Relaxed surfaces of PBrH4 (P4/nmm)

Miller indices refer to the conventional cell with roughly a = 6.0 Å, c = 4.3 Å. A slab's termination, or an adsorbate's site, needn't be the most stable one. Unless it was free, the lattice is the bulk crystal's, which may come from another functional.

A (100) slab (4 Br, 16 H and 4 P atoms), relaxed in r2SCAN+rVV10:
24
Lattice="4.3531 0 0 0 5.9215 0 0 0 25.0578" pbc="T T F"
H 3.685 2.961 6.941
Br 2.662 0 8.142
P 0.037 2.961 8.149
H 0.85 1.808 8.161
H 0.85 4.114 8.161
H 3.452 2.961 9.198
H 0.846 0 9.906
P 4.351 0 11.032
H 3.526 1.136 11.041
Br 1.672 2.961 11.005
H 3.526 4.786 11.041
H 0.804 0 12.182
H 3.549 2.961 12.876
H 0.827 1.825 14.017
P 0.002 2.961 14.026
H 0.827 4.096 14.017
Br 2.681 0 14.053
H 3.507 2.961 15.152
H 0.902 0 15.86
P 4.316 0 16.908
H 3.503 1.153 16.897
Br 1.691 2.961 16.916
H 3.503 4.768 16.897
H 0.668 0 18.116

A (111) slab (8 Br, 32 H and 8 P atoms), relaxed in r2SCAN+rVV10:
48
Lattice="7.3494 0 0 2.5784 6.8823 0 0 0 25.2565" pbc="T T F"
H 6.689 0.573 7.036
H 5.269 2.622 7.036
Br 3.773 0.068 7.85
H 3.386 3.335 8.061
H 5.328 4.609 8.119
H 9.275 5.442 8.061
H 3.799 6.814 8.119
P 4.793 3.302 8.158
P 9.738 6.771 8.158
Br 8.135 3.092 8.473
H 6.634 0.473 9.325
H 5.156 2.605 9.325
H 2.692 0.893 9.943
H 6.744 5.649 9.943
Br 3.772 5.162 10.72
H 0.785 1.514 11.118
P 2.189 1.518 11.104
H 2.663 2.839 11.139
H 6.657 3.645 11.118
H 8.557 4.939 11.139
P 7.153 4.959 11.104
Br 5.577 1.319 11.423
H 2.628 0.838 12.252
H 6.671 5.608 12.252
H 4.142 3.856 13.004
H 2.678 5.968 13.004
Br 8.543 3.375 13.834
H 7.463 1.049 14.138
H 4.108 1.855 14.118
H 5.986 3.18 14.138
H 8.142 6.637 14.118
P 4.582 3.176 14.152
P 9.545 6.617 14.152
Br 5.577 6.414 14.536
H 4.079 3.801 15.313
H 2.605 5.927 15.313
H 1.615 2.089 15.931
H 7.487 4.221 15.931
Br 5.985 1.602 16.784
H 1.443 0.085 17.138
P 1.978 1.391 17.099
H 5.55 4.762 17.138
P 6.961 4.805 17.099
H 3.385 1.359 17.196
H 7.424 6.134 17.196
Br 2.998 4.626 17.406
H 1.502 2.072 18.22
H 7.431 4.121 18.22

A (211) slab (10 Br, 40 H and 10 P atoms), relaxed in r2SCAN+rVV10:
60
Lattice="7.3494 0 0 2.1927 9.1799 0 0 0 25.8078" pbc="T T F"
H 1.941 4.291 7.042
H 2.011 6.502 7.29
H 7.67 2.406 7.724
Br 6.313 5.072 7.689
P 2.405 5.3 7.886
H 3.817 5.255 7.91
H 5.765 2.122 8.923
P 7.173 2.167 9.004
H 1.785 5.199 9.142
Br 3.178 2.438 9.219
H 6.444 6.925 9.211
H 0.317 0.913 9.415
H 4.158 0.042 9.551
Br 3.496 7.712 9.819
H 7.56 3.196 9.883
H 5.091 5.001 9.919
P 6.822 7.994 10.063
H 8.229 8.038 10.097
H 3.172 4.784 11.212
P 4.577 4.786 11.215
Br 7.968 5.105 11.434
H 6.335 7.852 11.376
H 1.76 0.52 11.48
H 5.058 3.547 11.671
H 1.705 2.781 11.907
Br 6.154 1.233 12.069
H 5.004 5.805 12.082
H 2.483 7.699 12.16
P 2.193 1.539 12.345
H 3.597 1.548 12.343
P 2 7.472 13.463
H 7.945 7.463 13.465
H 1.709 1.312 13.648
H 6.538 3.206 13.726
Br 5.388 7.778 13.739
H 2.488 6.23 13.901
H 6.484 5.464 14.137
H 2.433 8.491 14.328
H 5.207 1.159 14.432
Br 3.574 3.906 14.374
H 1.02 4.227 14.596
P 6.966 4.225 14.593
H 3.313 0.973 15.711
P 4.72 1.017 15.744
H 6.451 4.01 15.888
H 3.982 5.815 15.925
Br 0.696 1.299 15.989
H 7.384 8.969 16.256
H 3.876 8.098 16.393
H 5.098 2.086 16.597
Br 8.364 6.573 16.589
H 2.408 3.812 16.666
P 4.369 6.843 16.804
H 5.777 6.889 16.885
P 1.788 3.711 17.922
H 7.725 3.756 17.898
Br 5.229 3.939 18.119
H 3.872 6.605 18.084
H 2.182 2.509 18.518
H 2.252 4.72 18.765

A (101) slab (6 Br, 24 H and 6 P atoms), relaxed in r2SCAN+rVV10:
36
Lattice="5.9215 0 0 0 7.3494 0 0 0 25.3454" pbc="T T F"
H 2.961 0.89 7.06
Br 2.961 3.738 8.028
H 2.961 6.34 8.301
P 2.961 0.406 8.372
H 1.795 0.872 9.028
H 4.127 0.872 9.028
H 1.158 4.505 9.403
H 4.763 4.505 9.403
H 0 6.41 9.951
P 0 5.005 10.054
Br 0 1.713 10.424
H 2.961 3.225 10.45
H 0 4.715 11.43
Br 2.961 6.197 11.367
H 2.961 1.391 11.82
P 2.961 2.796 11.799
H 1.824 3.281 12.469
H 4.098 3.281 12.469
H 1.137 7.225 12.876
H 4.785 7.225 12.876
P 0 0.361 13.547
H 0 1.766 13.526
H 2.961 5.791 13.915
Br 0 4.309 13.979
Br 2.961 1.444 14.922
H 0 7.281 14.896
P 2.961 5.501 15.291
H 2.961 4.096 15.395
H 1.803 6.001 15.942
H 4.119 6.001 15.942
H 1.166 2.284 16.317
H 4.756 2.284 16.317
P 0 2.751 16.973
H 0 4.166 17.044
Br 0 6.768 17.317
H 0 2.267 18.285

A (201) slab (10 Br, 40 H and 10 P atoms), relaxed in r2SCAN+rVV10:
60
Lattice="5.9215 0 0 0 10.5291 0 0 0 26.7016" pbc="T T F"
Br 2.961 1.375 7.137
H 2.961 9.014 7.051
H 0 4.625 7.712
H 1.171 2.684 7.956
H 4.75 2.684 7.956
P 0 3.384 8.36
P 2.961 9.079 8.445
H 2.961 7.738 8.896
H 1.791 9.718 8.916
H 4.131 9.718 8.916
Br 2.961 5.084 9.382
H 2.961 1.903 9.45
H 0 3.661 9.737
Br 0 0.482 9.984
H 0 8.414 10.427
H 1.146 6.433 10.53
H 4.776 6.433 10.53
P 2.961 1.991 10.87
P 0 7.12 10.989
H 1.825 2.673 11.341
H 4.096 2.673 11.341
H 2.961 0.688 11.392
Br 2.961 8.594 11.842
H 2.961 5.466 11.936
Br 0 4.152 12.373
H 0 7.273 12.389
H 0 1.616 12.877
H 1.136 10.143 12.89
H 4.786 10.143 12.89
P 2.961 5.507 13.345
P 0 0.296 13.357
H 2.961 4.187 13.825
H 1.825 6.189 13.811
H 4.096 6.189 13.811
Br 2.961 1.651 14.329
H 2.961 9.059 14.313
H 0 0.337 14.765
Br 0 7.738 14.86
H 0 5.115 15.31
H 1.135 3.13 15.36
H 4.786 3.13 15.36
P 2.961 9.212 15.713
P 0 3.812 15.832
H 1.815 9.899 16.171
H 4.106 9.899 16.171
H 2.961 7.918 16.275
Br 2.961 5.321 16.717
H 2.961 2.142 16.965
Br 0 0.719 17.319
H 0 3.899 17.251
H 1.17 6.615 17.786
H 4.752 6.615 17.786
H 0 8.594 17.805
P 2.961 2.419 18.341
P 0 7.253 18.257
H 1.79 3.119 18.745
H 4.132 3.119 18.745
H 2.961 1.178 18.99
Br 0 4.428 19.564
H 0 7.318 19.651

A (221) slab (12 Br, 48 H and 12 P atoms), relaxed in r2SCAN+rVV10:
72
Lattice="8.3743 0 0 4.1872 9.6608 0 0 0 27.3854" pbc="T T F"
H 3.303 1.43 7.198
H 5.021 2.723 7.715
P 4.166 1.746 8.254
H 4.968 0.602 8.582
H 9.19 5.684 8.914
H 3.373 5.788 8.919
Br 10.4 8.422 8.868
H 3.419 2.385 9.266
Br 6.356 9.273 9.299
H 7.555 7.135 9.568
H 5.015 7.206 9.578
P 4.189 6.136 9.998
P 8.383 6.065 9.985
H 7.61 4.937 10.326
H 4.965 5.001 10.31
Br 6.203 2.765 10.613
H 11.77 9.609 10.59
H 9.188 9.537 10.789
Br 2.154 3.662 11.01
H 3.388 6.547 11.082
H 9.183 6.483 11.065
H 0.785 1.485 11.329
H 3.384 1.385 11.5
P 8.367 0.379 11.68
P 4.186 0.291 11.861
H 4.99 8.977 12.107
H 7.567 8.869 12.244
Br 6.265 6.63 12.502
H 4.99 3.816 12.616
H 7.567 3.822 12.598
H 7.544 0.752 12.754
H 4.991 0.694 12.941
Br 10.489 7.513 12.936
H 3.386 5.316 13.343
H 9.183 5.296 13.309
P 4.191 4.221 13.702
P 8.371 4.212 13.684
H 9.176 3.117 14.043
H 3.378 3.137 14.077
Br 2.072 0.919 14.45
H 7.571 7.739 14.445
H 5.018 7.68 14.631
H 4.995 4.611 14.788
H 7.572 4.617 14.769
Br 6.297 1.803 14.883
H 9.182 9.224 15.141
H 11.759 9.116 15.279
P 8.375 8.142 15.525
P 4.194 8.054 15.706
H 9.177 7.048 15.886
H 3.403 6.948 16.056
H 9.174 1.885 16.303
H 3.378 1.95 16.321
Br 10.407 4.771 16.375
H 7.561 8.557 16.596
Br 6.359 5.667 16.773
H 4.978 8.484 16.795
H 7.596 3.432 17.075
H 4.952 3.496 17.06
P 8.373 2.297 17.388
P 4.178 2.368 17.4
H 7.547 1.226 17.807
H 5.006 1.298 17.818
H 9.142 6.048 18.12
Br 10.392 8.82 18.086
Br 2.161 0.011 18.518
H 9.188 2.645 18.466
H 3.371 2.749 18.471
H 7.593 7.83 18.803
P 8.396 6.687 19.132
H 7.541 5.71 19.67
H 9.258 7.003 20.187

A (112) slab (12 Br, 48 H and 12 P atoms), relaxed in r2SCAN+rVV10:
72
Lattice="8.3743 0 0 0 9.4382 0 0 0 26.372" pbc="T T F"
Br 2.094 8.744 7.169
H 4.914 2.575 7.365
H 7.648 2.575 7.365
H 0.884 1.061 7.97
H 3.303 1.061 7.97
P 0.08 2.163 8.433
P 4.107 2.163 8.433
H 0.835 3.291 8.844
H 3.352 3.291 8.844
Br 6.281 4.65 9.05
H 0.912 7.976 9.127
H 3.276 7.976 9.127
H 4.962 1.777 9.488
H 7.599 1.777 9.488
Br 2.094 5.068 9.871
H 4.892 6.505 9.9
H 7.669 6.505 9.9
P 0.086 7.628 10.231
P 4.101 7.628 10.231
H 4.965 8.712 10.489
H 7.597 8.712 10.489
Br 2.094 0.982 10.767
H 4.988 4.333 11.151
H 7.573 4.333 11.151
H 0.816 7.416 11.416
H 3.371 7.416 11.416
Br 6.281 1.349 11.573
H 0.817 2.927 11.938
H 3.371 2.927 11.938
P 4.195 4.014 12.273
P 8.367 4.014 12.273
H 0.78 5.108 12.669
H 3.407 5.108 12.669
Br 6.281 6.628 12.771
H 0.826 0.659 13.013
H 3.362 0.659 13.013
H 5.013 3.657 13.359
H 7.549 3.657 13.359
Br 2.094 7.126 13.601
H 4.967 8.646 13.703
H 7.594 8.646 13.703
P 0.007 0.302 14.099
P 4.18 0.302 14.099
H 5.004 1.389 14.434
H 7.558 1.389 14.434
Br 2.094 2.967 14.799
H 5.003 6.338 14.956
H 7.558 6.338 14.956
H 0.801 9.421 15.221
H 3.386 9.421 15.221
Br 6.281 3.334 15.605
H 0.778 5.042 15.883
H 3.41 5.042 15.883
P 4.273 6.126 16.141
P 8.288 6.126 16.141
H 0.705 7.249 16.472
H 3.482 7.249 16.472
Br 6.281 8.686 16.501
H 0.775 2.539 16.884
H 3.412 2.539 16.884
H 5.099 5.778 17.245
H 7.463 5.778 17.245
Br 2.094 9.104 17.322
H 5.022 1.025 17.528
H 7.539 1.025 17.528
P 4.267 2.153 17.939
P 8.294 2.153 17.939
H 5.071 3.254 18.402
H 7.491 3.254 18.402
H 0.727 1.741 19.007
H 3.46 1.741 19.007
Br 6.281 5.01 19.203

A (102) slab (12 Br, 48 H and 12 P atoms), relaxed in r2SCAN+rVV10:
72
Lattice="5.9215 0 0 0 12.6178 0 0 0 28.1148" pbc="T T F"
Br 2.961 0.891 7.277
H 2.961 5.31 7.428
H 2.961 3.125 8.109
H 1.171 1.321 8.643
H 4.75 1.321 8.643
P 2.961 4.484 8.556
Br 2.961 7.709 9.198
H 2.961 12.201 9.229
H 1.808 4.766 9.321
H 4.113 4.766 9.321
P 0 1.584 9.43
H 0 2.925 9.875
H 2.961 10.006 10.014
P 2.961 11.375 10.402
H 0 0.787 10.595
H 1.157 8.091 10.726
H 4.765 8.091 10.726
Br 0 5.156 10.993
Br 2.961 2.156 11.068
H 1.827 11.644 11.2
H 4.095 11.644 11.2
H 2.961 6.567 11.391
P 0 8.401 11.487
H 0 9.785 11.75
H 2.961 4.441 12.237
P 2.961 5.804 12.583
H 0 7.763 12.741
H 1.14 2.73 12.802
H 4.782 2.73 12.802
Br 0 12.256 12.861
Br 2.961 9.166 13.062
H 2.961 1.041 13.386
H 1.825 6.091 13.361
H 4.097 6.091 13.361
P 0 3.001 13.58
H 0 4.344 13.998
H 2.961 11.502 14.117
P 2.961 0.228 14.535
H 0 2.188 14.729
H 1.136 9.755 14.754
H 4.785 9.755 14.754
Br 0 6.68 15.053
H 1.821 0.498 15.313
H 4.101 0.498 15.313
Br 2.961 3.59 15.254
H 2.961 8.083 15.374
P 0 10.043 15.532
H 0 11.405 15.878
H 2.961 6.061 16.365
P 2.961 7.445 16.628
H 0 9.279 16.724
H 1.134 4.202 16.915
H 4.788 4.202 16.915
Br 0 1.072 17.046
Br 2.961 10.69 17.121
H 1.804 7.755 17.388
H 4.117 7.755 17.388
H 2.961 2.441 17.52
P 0 4.471 17.713
H 0 5.84 18.101
H 2.961 0.304 18.24
P 2.961 1.644 18.685
H 1.153 11.08 18.793
H 4.769 11.08 18.793
H 0 3.645 18.886
Br 0 8.137 18.917
H 1.789 1.908 19.471
H 4.132 1.908 19.471
P 0 11.362 19.558
H 0 0.103 20.006
H 0 10.536 20.686
Br 0 2.338 20.838

A (110) slab (12 Br, 48 H and 12 P atoms), relaxed in r2SCAN+rVV10:
72
Lattice="8.3743 0 0 0 8.7062 0 0 0 26.4615" pbc="T T F"
Br 6.281 2.551 7.234
Br 2.094 6.155 7.234
H 5.045 0.82 8.246
H 7.517 0.82 8.246
H 0.802 3.567 8.158
H 3.385 3.567 8.158
H 4.989 5.139 8.158
H 7.572 5.139 8.158
H 0.857 7.887 8.246
H 3.33 7.887 8.246
P 0 0 9.05
P 4.187 0 9.05
P 0 4.353 8.979
P 4.187 4.353 8.979
H 4.983 3.52 9.78
H 7.579 3.52 9.78
H 0.796 5.186 9.78
H 3.391 5.186 9.78
H 0.76 0.863 9.863
H 3.427 0.863 9.863
H 4.947 7.844 9.863
H 7.614 7.844 9.863
Br 2.094 2.664 11.063
Br 6.281 6.042 11.063
Br 6.281 1.656 11.198
Br 2.094 7.051 11.198
H 4.998 3.53 12.387
H 7.563 3.53 12.387
H 0.811 5.177 12.387
H 3.376 5.177 12.387
H 0.797 0.826 12.465
H 3.39 0.826 12.465
H 4.984 7.88 12.465
H 7.577 7.88 12.465
P 0 4.353 13.19
P 4.187 4.353 13.19
P 0 0 13.272
P 4.187 0 13.272
H 0.797 3.527 13.997
H 3.39 3.527 13.997
H 4.984 5.179 13.997
H 7.577 5.179 13.997
H 4.998 0.824 14.074
H 7.563 0.824 14.074
H 0.811 7.883 14.074
H 3.376 7.883 14.074
Br 6.281 2.697 15.264
Br 2.094 6.009 15.264
Br 2.094 1.689 15.398
Br 6.281 7.017 15.398
H 0.76 3.491 16.598
H 3.427 3.491 16.598
H 4.947 5.216 16.598
H 7.614 5.216 16.598
H 4.983 0.833 16.681
H 7.579 0.833 16.681
H 0.796 7.873 16.681
H 3.391 7.873 16.681
P 0 4.353 17.412
P 4.187 4.353 17.412
P 0 0 17.483
P 4.187 0 17.483
H 5.045 3.534 18.215
H 7.517 3.534 18.215
H 0.857 5.173 18.215
H 3.33 5.173 18.215
H 0.802 0.786 18.303
H 3.385 0.786 18.303
H 4.989 7.92 18.303
H 7.572 7.92 18.303
Br 6.281 1.802 19.227
Br 2.094 6.905 19.227
